Computed properties of Cr3Al6In2 (Cm)

This crystal was modelled from Cr3Al8 (C2/m; itself a constructed crystal) by replacing 25% of the Al by In in an ordered pattern.

Method
The geometry is from r2SCAN (500 eV cutoff) under symmetry constraints. Values from the hybrid HSE06 and PBEsol follow a separate relaxation.

Computing times, on virtual CPUs of a shared AMD EPYC server
Method | k-points | One run
r2SCAN | 9×9×3 | 4.3 min on 1 CPU
PBEsol | 9×9×3 | 2.5 min on 1 CPU
r2SCAN+rVV10 | 9×9×3 | 2.2 min on 1 CPU
HSEsol | 9×9×3 | 1.9 min on 12 CPUs
HSE06 | 9×9×3 | 2.1 min on 12 CPUs
PBEsol+DMFT (w2dynamics) | 10×10×4 | not given
One run is the wall time to compute the 11-atom cell from scratch, at fixed geometry with those k-points, plus any analysis of its bands, orbitals and charges, which differs between methods. DMFT's k-points and times are for primitive cells, which can have fewer atoms, and one run covers its bands and all the iterations of its loop.

r2SCAN tends to overstate a metal's moments. HSE06 tends to make a metal's bands too wide and its moments too large, so a GGA is often nearer to measurement. Bulk Cr3Al6In2 was computed with parallel spins. At its relaxed geometry under PBEsol, the lower of two antiparallel starts ends about 55 meV per magnetic atom lower, so the moment, gap and stability given are not the ground state's. That test may not hold for r2SCAN, which finds much larger moments.

Structure
The crystal is monoclinic (Cm). Its primitive cell in fractional coordinates:
a, b, c = 4.993, 4.993, 10.232 Å; α, β, γ = 102.63°, 102.63°, 45.89°
In 0.1861 0.1861 0.2768
In 0.5424 0.5424 0.8178
Al 0.8109 0.8109 0.715
Al 0.2756 0.2756 0.9128
Al 0.7332 0.7332 0.0872
Al 0.3655 0.3655 0.5442
Al 0.625 0.625 0.4635
Al 0.456 0.456 0.1781
Cr 0.9972 0.9972 0.0053
Cr 0.0947 0.0947 0.6385
Cr 0.9135 0.9135 0.3608

Properties
Formation energy (eV/atom): r2SCAN gives 0.036, PBEsol gives 0.096
Spin moment per atom (μB): r2SCAN gives 0.71, HSE06 gives 0.97, PBEsol gives 0.48
Volume per atom (Å³): r2SCAN gives 16.18, PBEsol gives 15.41
Bulk modulus (GPa): r2SCAN gives 88, PBEsol gives 99

It has no band gap in r2SCAN. It has none in HSEsol or HSE06 either. Dynamical mean-field theory (PBEsol+DMFT in w2dynamics; U = 4.5 eV and J = 0.7 eV on Cr d) describes the paramagnet at 600 K. Such results depend on U and J. The paramagnet is a bad metal, in which d electrons of Cr scatter too strongly to form quasiparticles, so it has no mass enhancement. It has unscreened d moments of up to 2.9 μB.

Stability
At 0 K, PBEsol finds no imaginary vibration at the zone centre. In r2SCAN it is unstable against its elements.